Relaxed surfaces of Co4B4La6Zn2NaLi (P4mm)

Miller indices refer to the conventional cell with roughly a = 3.6 Å, c = 29.0 Å. A slab's termination, or an adsorbate's site, needn't be the most stable one. Unless it was free, the lattice is the bulk crystal's, which may come from another functional.

A (112) slab (20 B, 20 Co, 30 La, 5 Li, 5 Na and 10 Zn atoms, net moment 4.4 μB), relaxed in r2SCAN+rVV10 with the first 32 atoms held:
90
Lattice="5.066 0 0 0 29.3817 0 0 0 27.754" pbc="T T F"
La 0 5.524 11.888
Zn 0 20.819 11.994
Co 1.266 28.317 12.02
Co 3.799 28.317 12.02
La 2.533 22.674 12.318
Na 2.533 8.567 12.421
Co 1.266 16.074 12.449
Co 3.799 16.074 12.449
Li 0 10.793 12.81
La 0 25.693 12.847
B 2.533 27.229 13.116
La 2.533 13.482 13.281
B 0 28.946 13.416
B 0 14.977 13.543
La 2.533 1.135 13.691
B 2.533 16.706 13.845
Zn 0 3.275 14.066
La 0 18.284 14.121
La 2.533 5.087 14.383
Zn 2.533 20.382 14.489
Co 1.266 27.88 14.515
Co 3.799 27.88 14.515
La 0 22.237 14.813
Na 0 8.13 14.916
Co 1.266 15.637 14.944
Co 3.799 15.637 14.944
Li 2.533 10.356 15.305
La 2.533 25.256 15.342
B 0 26.792 15.611
La 0 13.046 15.776
B 2.533 28.509 15.911
B 2.533 14.54 16.038
La 0 27.136 7.714
Li 0 11.877 7.931
La 2.533 14.851 8.18
B 2.533 28.027 8.372
La 2.533 1.83 8.517
B 0 0.642 8.826
B 0 15.81 8.818
La 0 19.03 9.008
Zn 0 3.949 9.163
La 2.533 5.742 9.227
B 2.533 17.829 9.267
Zn 2.533 21.057 9.579
Co 1.268 28.812 9.585
Co 3.798 28.812 9.585
La 0 22.945 9.674
Na 0 8.958 9.827
Co 1.269 16.6 10.008
Co 3.797 16.6 10.008
Li 2.533 11.339 10.05
La 2.533 26.047 10.318
B 0 27.623 10.618
La 0 13.874 10.796
B 2.533 0.097 10.989
B 2.533 15.388 11.04
La 0 1.669 11.351
Zn 2.533 3.728 11.405
B 0 17.241 11.426
La 2.533 18.818 11.794
La 0 0.731 16.219
B 0 16.272 16.333
La 2.533 17.865 16.64
Zn 2.533 2.816 16.662
La 0 4.77 16.832
Co 1.265 27.466 16.982
Co 3.801 27.466 16.982
Zn 0 19.876 17.165
La 2.533 21.84 17.325
Co 1.268 15.209 17.409
Co 3.798 15.209 17.409
Na 2.533 7.666 17.579
Li 0 9.966 17.637
B 2.533 26.446 18.1
La 0 25.018 18.384
B 0 28.032 18.378
B 0 14.196 18.522
Zn 0 2.344 18.84
La 2.533 12.782 18.796
B 2.533 15.759 18.812
La 2.533 29.301 19.196
Zn 2.533 19.387 19.299
La 2.533 3.911 19.383
Co 1.265 27.037 19.465
Co 3.801 27.037 19.465
La 0 17.016 19.637
Co 1.271 14.744 19.897
Co 3.795 14.744 19.897
La 0 20.878 19.918
Na 0 7.122 20.02

A (112) slab (20 B, 20 Co, 30 La, 5 Li, 5 Na and 10 Zn atoms, net moment 1 μB), relaxed in r2SCAN+rVV10 with the first 33 atoms held:
90
Lattice="5.066 0 0 0 29.3817 0 0 0 28.4133" pbc="T T F"
La 0 1.572 11.986
B 0 17.143 12.14
Zn 2.533 3.712 12.361
La 2.533 18.721 12.416
La 0 5.524 12.678
Zn 0 20.819 12.783
Co 1.266 28.317 12.81
Co 3.799 28.317 12.81
La 2.533 22.674 13.108
Na 2.533 8.567 13.21
Co 1.266 16.074 13.239
Co 3.799 16.074 13.239
Li 0 10.793 13.6
La 0 25.693 13.637
B 2.533 27.229 13.905
La 2.533 13.482 14.071
B 0 28.946 14.206
B 0 14.977 14.332
La 2.533 1.135 14.481
B 2.533 16.706 14.635
Zn 0 3.275 14.856
La 0 18.284 14.911
La 2.533 5.087 15.173
Zn 2.533 20.382 15.279
Co 1.266 27.88 15.305
Co 3.799 27.88 15.305
La 0 22.237 15.603
Na 0 8.13 15.705
Co 1.266 15.637 15.734
Co 3.799 15.637 15.734
Li 2.533 10.356 16.095
La 2.533 25.256 16.132
B 0 26.792 16.401
Co 1.266 29.199 7.859
Co 3.8 29.199 7.859
Na 2.533 9.538 7.96
La 0 27.015 8.22
Co 1.269 16.973 8.287
Co 3.797 16.973 8.287
La 2.533 14.734 8.663
La 2.533 1.869 8.9
Li 0 11.699 8.871
B 2.533 28.198 8.961
B 0 0.399 9.228
La 0 19.018 9.344
B 0 15.965 9.374
B 2.533 17.551 9.65
Zn 0 3.97 9.997
La 2.533 5.67 10.101
Zn 2.533 21.124 10.405
Co 1.269 28.775 10.354
Co 3.797 28.775 10.354
La 0 22.922 10.513
Na 0 8.84 10.576
Co 1.269 16.531 10.773
Co 3.797 16.531 10.773
Li 2.533 11.271 10.894
La 2.533 26.115 11.115
B 0 27.675 11.407
La 0 13.941 11.586
B 2.533 0.012 11.732
B 2.533 15.433 11.833
La 0 12.996 16.493
B 2.533 28.611 16.688
B 2.533 14.485 16.803
La 0 0.832 16.882
B 0 16.371 17.106
La 2.533 17.978 17.309
Zn 2.533 2.795 17.492
La 0 4.713 17.628
Co 1.268 27.514 17.791
Co 3.798 27.514 17.791
Zn 0 19.931 17.933
Co 1.267 15.253 18.195
Co 3.799 15.253 18.195
La 2.533 21.969 18.162
Li 0 10.077 18.443
Na 2.533 7.673 18.498
B 2.533 26.343 18.627
B 0 28.382 18.916
B 0 14.078 19.022
La 0 25.184 18.956
La 2.533 12.931 19.237
B 2.533 16.125 19.317
La 2.533 0.04 19.603
Zn 0 2.293 19.66
La 0 17.159 20.008
Zn 2.533 19.412 20.084
La 2.533 3.905 20.211
La 0 20.994 20.678

A (110) slab (20 B, 20 Co, 30 La, 5 Li, 5 Na and 10 Zn atoms, net moment 0.9 μB), relaxed in r2SCAN+rVV10 with the first 36 atoms held:
90
Lattice="5.066 0 0 0 28.9416 0 0 0 27.0385" pbc="T T F"
B 2.533 0.888 11.619
La 0 2.482 11.619
Zn 2.533 4.655 11.619
La 0 6.495 11.619
Na 2.533 9.584 11.619
Li 0 11.844 11.619
La 2.533 14.574 11.619
B 0 16.091 11.619
B 2.533 17.847 11.619
La 0 19.449 11.619
Zn 2.533 21.579 11.619
La 0 23.462 11.619
La 2.533 26.527 11.619
B 0 28.086 11.619
Co 1.266 0.027 12.886
Co 3.799 0.027 12.886
Co 1.266 16.983 12.886
Co 3.799 16.983 12.886
B 0 0.888 14.152
La 2.533 2.482 14.152
Zn 0 4.655 14.152
La 2.533 6.495 14.152
Na 0 9.584 14.152
Li 2.533 11.844 14.152
La 0 14.574 14.152
B 2.533 16.091 14.152
B 0 17.847 14.152
La 2.533 19.449 14.152
Zn 0 21.579 14.152
La 2.533 23.462 14.152
La 0 26.527 14.152
B 2.533 28.086 14.152
Co 1.266 0.027 15.419
Co 3.799 0.027 15.419
Co 1.266 16.983 15.419
Co 3.799 16.983 15.419
Co 1.264 16.972 7.793
Co 3.802 16.972 7.793
Co 1.262 28.925 7.785
Co 3.804 28.925 7.785
La 2.533 2.241 8.568
La 2.533 19.219 8.608
La 0 14.806 8.721
La 0 26.764 8.764
Na 0 9.47 8.949
B 0 0.799 9.085
La 2.533 6.165 9.06
B 2.533 16.201 9.107
B 0 17.778 9.094
La 2.533 23.131 9.054
B 2.533 28.189 9.11
Zn 0 4.498 9.237
Zn 0 21.447 9.213
Li 2.533 11.859 9.342
Co 1.267 0.04 10.376
Co 3.799 0.04 10.376
Co 1.264 16.996 10.376
Co 3.802 16.996 10.376
La 0 2.583 16.574
La 2.533 14.537 16.641
B 2.533 17.945 16.644
La 0 19.555 16.563
B 2.533 0.976 16.653
La 0 6.515 16.686
B 0 16.05 16.683
La 2.533 26.426 16.71
B 0 28.027 16.675
La 0 23.516 16.797
Zn 2.533 4.629 16.865
Na 2.533 9.528 16.853
Li 0 11.883 16.946
Zn 2.533 21.584 16.886
Co 1.268 0.059 17.914
Co 3.798 0.059 17.914
Co 1.264 17.052 17.92
Co 3.802 17.052 17.92
B 0 1.109 18.873
B 2.533 16.047 18.941
B 0 18.118 18.871
B 2.533 28.013 18.959
Zn 0 4.475 19.09
Li 2.533 12.005 19.14
Zn 0 21.413 19.152
La 2.533 2.252 19.374
La 2.533 6.225 19.36
La 0 14.956 19.363
La 2.533 19.247 19.359
La 2.533 23.302 19.355
La 0 26.912 19.394
Na 0 9.523 19.478

A (110) slab (20 B, 20 Co, 30 La, 5 Li, 5 Na and 10 Zn atoms, net moment 2.5 μB), relaxed in r2SCAN+rVV10:
90
Lattice="5.066 0 0 0 28.9416 0 0 0 28.305" pbc="T T F"
Co 1.249 17.191 7.931
Co 1.272 28.889 7.917
La 2.64 19.189 8.444
La 2.64 1.978 8.527
La 4.94 26.922 8.482
La 4.926 15.236 8.595
La 2.581 23.224 8.818
Na 0.007 9.421 8.935
La 2.595 6.059 9.034
Zn 0.072 21.493 9.061
B 2.523 28.088 9.133
B 0.016 0.725 9.161
Li 2.493 12.067 9.216
B 2.498 16.406 9.177
B 0.009 18.026 9.161
Zn 0.076 4.404 9.281
Co 1.252 17.215 10.431
Co 3.787 17.218 10.393
Co 1.267 28.849 10.421
Co 3.803 28.851 10.386
Li 5.046 12.057 11.329
Zn 2.518 21.694 11.374
La 5.065 23.645 11.374
Zn 2.542 4.458 11.474
Na 2.538 9.491 11.538
La 2.529 26.351 11.493
La 0.008 2.38 11.594
La 2.508 14.767 11.627
B 5.049 16.29 11.647
La 5.058 19.699 11.591
B 5.063 27.908 11.63
B 2.538 0.758 11.663
La 0.018 6.429 11.733
B 2.523 18.075 11.67
Co 1.253 17.183 12.903
Co 3.788 17.183 12.904
Co 1.268 28.801 12.895
Co 3.803 28.799 12.896
B 0.003 0.722 14.152
La 2.555 2.297 14.152
Zn 0.003 4.426 14.152
La 2.533 6.215 14.152
Na 0.002 9.658 14.152
Li 2.519 11.988 14.152
La 5.037 14.738 14.152
B 2.52 16.249 14.152
B 5.055 18.067 14.152
La 2.536 19.646 14.152
Zn 0.002 21.798 14.152
La 2.53 23.422 14.152
La 5.058 26.33 14.152
B 2.535 27.91 14.152
Co 1.253 17.183 15.402
Co 3.788 17.183 15.401
Co 1.268 28.801 15.41
Co 3.803 28.799 15.409
B 2.538 0.758 16.642
La 0.018 6.429 16.572
B 2.523 18.075 16.635
La 0.008 2.38 16.711
La 2.508 14.767 16.678
B 5.049 16.29 16.658
La 5.058 19.699 16.714
B 5.063 27.908 16.675
Zn 2.542 4.458 16.831
Na 2.538 9.491 16.767
La 2.529 26.351 16.812
Zn 2.518 21.694 16.931
La 5.065 23.645 16.931
Li 5.046 12.057 16.976
Co 1.252 17.215 17.874
Co 3.787 17.218 17.912
Co 1.267 28.849 17.884
Co 3.803 28.851 17.919
Zn 0.076 4.404 19.024
B 0.016 0.725 19.144
Li 2.493 12.067 19.089
B 2.498 16.406 19.128
B 0.009 18.026 19.144
Zn 0.072 21.493 19.244
B 2.523 28.088 19.172
La 2.595 6.059 19.271
Na 0.007 9.421 19.37
La 2.581 23.224 19.487
La 4.926 15.236 19.71
La 2.64 1.978 19.778
La 4.94 26.922 19.823
La 2.64 19.189 19.861
Co 1.249 17.191 20.374
Co 1.272 28.889 20.388

A (104) slab (16 B, 16 Co, 24 La, 4 Li, 4 Na and 8 Zn atoms, net moment 2.5 μB), relaxed in r2SCAN+rVV10 with the first 27 atoms held:
72
Lattice="3.5822 0 0 0 32.2945 0 0 0 28.0329" pbc="T T F"
La 0 31.34 11.671
Zn 1.791 20.133 12.119
La 1.791 12.266 12.221
Co 0 28.346 12.187
Li 0 9.025 12.614
B 1.791 29.116 12.569
La 0 17.429 12.778
Na 1.791 6.205 13.217
Co 0 14.425 13.29
B 0 26.76 13.401
La 0 2.642 13.452
B 1.791 15.199 13.673
Co 1.791 27.551 13.792
Zn 1.791 0.199 14.241
La 1.791 24.567 14.314
B 0 12.831 14.499
La 0 21.026 14.559
Co 1.791 13.631 14.895
La 0 29.751 14.882
Zn 1.791 18.544 15.329
La 1.791 10.677 15.431
Co 0 26.756 15.398
Li 0 7.435 15.825
B 1.791 27.527 15.779
La 0 15.84 15.989
Na 1.791 4.616 16.427
Co 0 12.836 16.5
Zn 1.791 3.165 7.724
La 1.791 28.452 7.8
La 0 24.4 7.927
B 0 16.481 8.2
La 0 0.529 8.45
Co 1.791 16.879 8.639
Zn 1.791 21.986 8.711
La 1.791 14.15 8.935
Co 0 30 9.11
La 0 19.046 9.332
B 1.791 30.757 9.363
Li 0 10.696 9.529
Na 1.791 7.619 9.872
La 0 3.961 10.102
Co 0 16.135 10.175
B 0 28.357 10.209
B 1.791 16.865 10.564
Co 1.791 29.134 10.598
Zn 1.791 1.68 10.963
La 1.791 26.136 11.018
La 0 22.541 11.149
B 0 14.447 11.27
Co 1.791 15.236 11.7
B 0 25.13 16.555
La 0 0.95 16.79
B 1.791 13.633 16.902
Co 1.791 25.914 16.942
La 1.791 22.898 17.494
Zn 1.791 30.711 17.467
B 0 11.25 17.677
La 0 19.185 17.895
Co 1.791 12.021 18.046
La 0 28.037 18.15
Zn 1.791 16.737 18.482
Co 0 25.131 18.539
Li 0 6.061 18.803
B 1.791 25.775 18.884
La 1.791 9.312 19.105
La 0 14.135 19.259
Co 0 11.394 19.613
La 0 31.84 19.583
Na 1.791 3.064 19.674
B 0 23.558 19.651
Co 1.791 24.179 19.949
B 1.791 11.835 20.05

A (115) slab (20 B, 20 Co, 30 La, 5 Li, 5 Na and 10 Zn atoms, net moment 0.6 μB), relaxed in r2SCAN+rVV10 with the first 33 atoms held:
90
Lattice="5.066 0 0 2.533 31.5914 0 0 0 27.1701" pbc="T T F"
B 5.066 14.742 11.595
Zn 2.533 2.234 11.651
B 5.066 27.761 11.762
Li 2.533 9.835 12.212
La 2.533 22.51 12.229
B 2.533 16.35 12.298
La 5.066 3.919 12.389
B 2.533 29.358 12.461
La 5.066 17.817 12.941
Co 1.266 15.051 13.113
Co 3.799 15.051 13.113
La 5.066 30.819 13.1
La 5.066 12.336 13.307
Co 3.799 28.062 13.277
Co 6.332 28.062 13.277
La 5.066 25.317 13.458
Na 2.533 6.749 13.627
Zn 2.533 19.769 13.795
B 2.533 13.726 13.915
Zn 5.066 1.218 13.972
B 2.533 26.746 14.083
Li 5.066 8.819 14.533
La 5.066 21.494 14.55
B 5.066 15.334 14.619
La 2.533 2.904 14.709
B 5.066 28.343 14.782
La 2.533 16.802 15.261
Co 1.266 14.036 15.433
Co 3.799 14.036 15.433
La 2.533 29.804 15.421
La 2.533 11.321 15.628
Co 3.799 27.047 15.597
Co 6.332 27.047 15.597
La 5.062 19.589 8.137
B 2.533 31.568 8.145
La 2.533 1.178 8.166
La 5.067 15.098 8.224
La 5.066 27.974 8.457
Co 3.711 17.249 8.598
Co 6.428 17.252 8.597
Na 2.532 9.138 8.768
Co 3.737 30.257 8.779
Co 6.395 30.257 8.779
Zn 2.535 21.636 9.221
Zn 5.066 3.002 9.372
B 2.534 15.848 9.362
B 2.533 28.855 9.49
La 5.068 23.37 9.601
La 2.533 4.707 9.92
Li 5.065 10.916 10.043
B 5.068 17.461 10.022
B 5.066 30.461 10.206
La 2.532 18.864 10.695
Co 3.819 16.095 10.824
Co 6.314 16.093 10.824
La 5.066 0.309 10.899
La 2.533 13.402 10.919
La 2.533 26.37 11.044
Co 3.804 29.084 10.988
Co 6.327 29.084 10.988
Na 5.066 7.717 11.129
Zn 5.065 20.812 11.227
La 2.533 24.271 15.761
Na 5.066 5.764 16.003
B 5.066 12.671 16.203
Zn 5.063 18.791 16.219
Zn 2.533 0.106 16.376
B 5.066 25.727 16.405
B 2.533 14.356 16.914
La 2.531 20.853 16.915
La 5.066 1.917 16.986
B 2.533 27.296 17.068
Li 2.532 7.867 17.179
Co 1.288 13.003 17.734
Co 3.779 13.004 17.734
La 5.065 15.773 17.766
Co 3.734 25.933 17.824
Co 6.398 25.933 17.824
Zn 2.533 18.018 18.146
La 5.066 28.29 18.197
La 5.066 10.475 18.335
B 2.533 11.663 18.276
Zn 2.533 30.695 18.384
Na 2.533 4.467 18.531
B 2.533 24.62 18.497
La 5.066 23.573 18.716
B 5.066 13.291 18.989
Li 5.067 6.772 19.053
La 5.065 19.314 19.139
La 2.533 0.434 19.274

A (100) slab (12 B, 12 Co, 18 La, 3 Li, 3 Na and 6 Zn atoms, net moment 1.4 μB), relaxed in r2SCAN+rVV10 with the first 18 atoms held:
54
Lattice="3.5822 0 0 0 28.9416 0 0 0 24.5955" pbc="T T F"
Co 1.791 0.027 11.402
La 0 2.482 11.402
La 0 6.495 11.402
Li 0 11.844 11.402
B 0 16.091 11.402
Co 1.791 16.983 11.402
La 0 19.449 11.402
La 0 23.462 11.402
B 0 28.086 11.402
Co 0 0.027 13.193
B 1.791 0.888 13.193
Zn 1.791 4.655 13.193
Na 1.791 9.584 13.193
La 1.791 14.574 13.193
Co 0 16.983 13.193
B 1.791 17.847 13.193
Zn 1.791 21.579 13.193
La 1.791 26.527 13.193
La 0 2.308 7.799
Li 0 11.651 7.83
La 0 19.257 7.795
Co 1.791 0.04 7.928
B 0 16.247 7.921
Co 1.791 16.983 7.946
La 0 23.366 7.878
B 0 28.242 7.905
La 0 6.516 8.217
Zn 1.791 4.489 9.538
La 1.791 14.578 9.489
Zn 1.791 21.459 9.498
La 1.791 26.537 9.493
Co 0 0.127 9.658
B 1.791 0.988 9.651
Na 1.791 9.571 9.676
Co 0 17.085 9.666
B 1.791 17.955 9.655
B 0 16.088 14.949
Co 1.791 16.944 14.942
B 0 28.033 14.935
Co 1.791 28.896 14.932
La 0 6.314 14.988
La 0 19.525 15.149
La 0 23.369 15.071
La 0 2.488 15.212
Li 0 11.955 15.234
Co 0 0.023 16.623
Co 0 17.077 16.618
B 1.791 17.789 16.745
B 1.791 0.71 16.767
Zn 1.791 4.783 16.969
Na 1.791 9.181 16.957
Zn 1.791 21.735 17.006
La 1.791 26.934 17.033
La 1.791 15.135 17.127

A (116) slab (20 B, 20 Co, 30 La, 5 Li, 5 Na and 10 Zn atoms, net moment 2.2 μB), relaxed in r2SCAN+rVV10 with the first 50 atoms held:
90
Lattice="5.066 0 0 0 32.6894 0 0 0 30.5457" pbc="T T F"
B 0 12.268 12.305
B 2.533 23.689 12.581
La 0 18.417 12.673
Na 0 2.597 12.949
Zn 2.533 29.745 12.9
La 2.533 8.193 13.026
Co 1.266 10.915 13.025
Co 3.799 10.915 13.025
La 2.533 13.686 13.05
B 0 25.232 13.391
B 0 9.536 13.732
La 0 31.374 13.755
Li 2.533 4.598 13.999
Zn 0 15.572 14.04
La 2.533 21.13 14.098
Co 1.266 23.881 14.112
Co 3.799 23.881 14.112
La 2.533 26.644 14.132
B 2.533 11.09 14.548
B 0 22.511 14.823
La 2.533 17.239 14.916
Zn 0 28.568 15.143
Na 2.533 1.419 15.192
La 0 7.015 15.269
Co 1.266 9.737 15.268
Co 3.799 9.737 15.268
La 0 12.508 15.293
B 2.533 24.054 15.633
B 2.533 8.358 15.974
La 2.533 30.196 15.998
Li 0 3.42 16.242
Zn 2.533 14.395 16.283
La 0 19.952 16.341
Co 1.266 22.704 16.355
Co 3.799 22.704 16.355
La 0 25.466 16.375
B 0 9.912 16.79
B 2.533 21.333 17.066
La 0 16.062 17.159
Na 0 0.242 17.434
Zn 2.533 27.39 17.385
La 2.533 5.837 17.512
Co 1.266 8.559 17.51
Co 3.799 8.559 17.51
La 2.533 11.331 17.535
B 0 22.876 17.876
B 0 7.181 18.217
La 0 29.019 18.24
Li 2.533 2.242 18.485
Zn 0 13.217 18.526
La 2.533 11.236 8.211
B 0 14.823 8.156
La 2.533 16.015 8.241
Co 1.205 13.469 8.694
Co 3.861 13.469 8.694
B 0 12.015 9.294
Zn 0 17.723 9.559
Li 2.533 6.84 9.706
B 2.533 13.585 10.132
La 2.533 19.44 10.196
La 0 9.468 10.739
Co 1.273 12.137 10.811
Co 3.793 12.137 10.811
La 0 14.931 10.937
B 2.533 26.469 11.377
B 2.533 10.778 11.482
Zn 2.533 16.813 11.582
La 0 22.783 11.554
La 0 27.726 11.608
Li 0 5.834 11.755
Co 1.328 25.136 11.955
Co 3.738 25.136 11.955
La 2.533 18.698 18.574
Co 1.261 21.535 18.578
Co 3.805 21.535 18.578
La 2.533 24.239 18.683
B 0 20.125 19.273
La 2.533 14.871 19.352
Zn 0 26.057 19.713
Na 2.533 31.649 19.763
B 2.533 21.646 20.068
La 2.533 27.797 20.435
Co 1.329 20.235 20.715
Co 3.737 20.235 20.715
La 0 17.809 21.302
B 2.533 18.894 21.327
La 0 22.526 21.308
Zn 2.533 24.916 21.675
Na 0 30.161 22.165
La 0 26.18 22.63

A (116) slab (20 B, 20 Co, 30 La, 5 Li, 5 Na and 10 Zn atoms, net moment 0.6 μB), relaxed in r2SCAN+rVV10 with the first 33 atoms held:
90
Lattice="5.066 0 0 0 32.6894 0 0 0 26.6263" pbc="T T F"
La 2.533 23.485 11.261
Co 1.266 26.237 11.275
Co 3.799 26.237 11.275
La 2.533 28.999 11.295
B 2.533 13.445 11.71
B 0 24.866 11.986
La 2.533 19.595 12.078
Zn 0 30.923 12.305
Na 2.533 3.775 12.354
La 0 9.37 12.431
Co 1.266 12.092 12.43
Co 3.799 12.092 12.43
La 0 14.864 12.455
B 2.533 26.409 12.796
B 2.533 10.714 13.137
La 2.533 32.551 13.16
Li 0 5.775 13.405
Zn 2.533 16.75 13.446
La 0 22.308 13.503
Co 1.266 25.059 13.517
Co 3.799 25.059 13.517
La 0 27.821 13.537
B 0 12.268 13.953
B 2.533 23.689 14.228
La 0 18.417 14.321
Zn 2.533 29.745 14.548
Na 0 2.597 14.597
La 2.533 8.193 14.674
Co 1.266 10.915 14.673
Co 3.799 10.915 14.673
La 2.533 13.686 14.698
B 0 25.232 15.039
B 0 9.536 15.379
La 0 12.566 7.509
Na 2.533 6.409 7.618
La 0 16.928 7.745
Zn 0 0.499 8.093
Co 1.375 14.628 8.119
Co 3.691 14.628 8.119
La 2.533 2.054 8.448
B 2.533 28.841 8.529
La 0 30.087 8.573
B 2.533 13.143 8.745
La 0 25.252 8.706
Zn 2.533 18.945 9.012
Li 0 8.139 9.055
Co 1.328 27.514 9.125
Co 3.738 27.514 9.125
B 0 14.75 9.547
La 0 20.643 9.517
B 2.533 26.091 9.777
Zn 2.533 32.061 9.844
Na 0 4.842 9.912
La 2.533 10.619 10.109
Co 1.247 13.314 10.221
Co 3.819 13.314 10.221
La 2.533 16.092 10.315
B 0 27.625 10.564
B 0 11.927 10.894
Zn 0 17.979 10.946
La 0 0.897 10.98
Li 2.533 6.952 10.998
La 0 31.268 15.414
La 2.533 21.107 15.721
Co 1.266 23.905 15.738
Co 3.8 23.905 15.738
Zn 0 15.608 15.791
La 2.533 26.609 15.767
Li 2.533 4.664 15.961
B 2.533 11.138 16.177
B 0 22.525 16.479
La 2.533 17.625 16.637
Zn 0 28.42 16.761
Co 1.29 9.733 16.909
Co 3.776 9.733 16.909
Na 2.533 1.157 17.02
La 0 12.493 17.119
B 2.533 24.074 17.248
La 0 7.167 17.334
B 2.533 8.351 17.34
La 2.533 29.84 17.64
Li 0 3.411 17.717
Zn 2.533 14.715 17.658
Co 1.334 22.665 17.902
Co 3.732 22.665 17.902
B 0 9.939 18.179
La 0 25.056 18.215
B 2.533 21.3 18.462
La 0 20.248 18.605
La 0 15.944 18.738
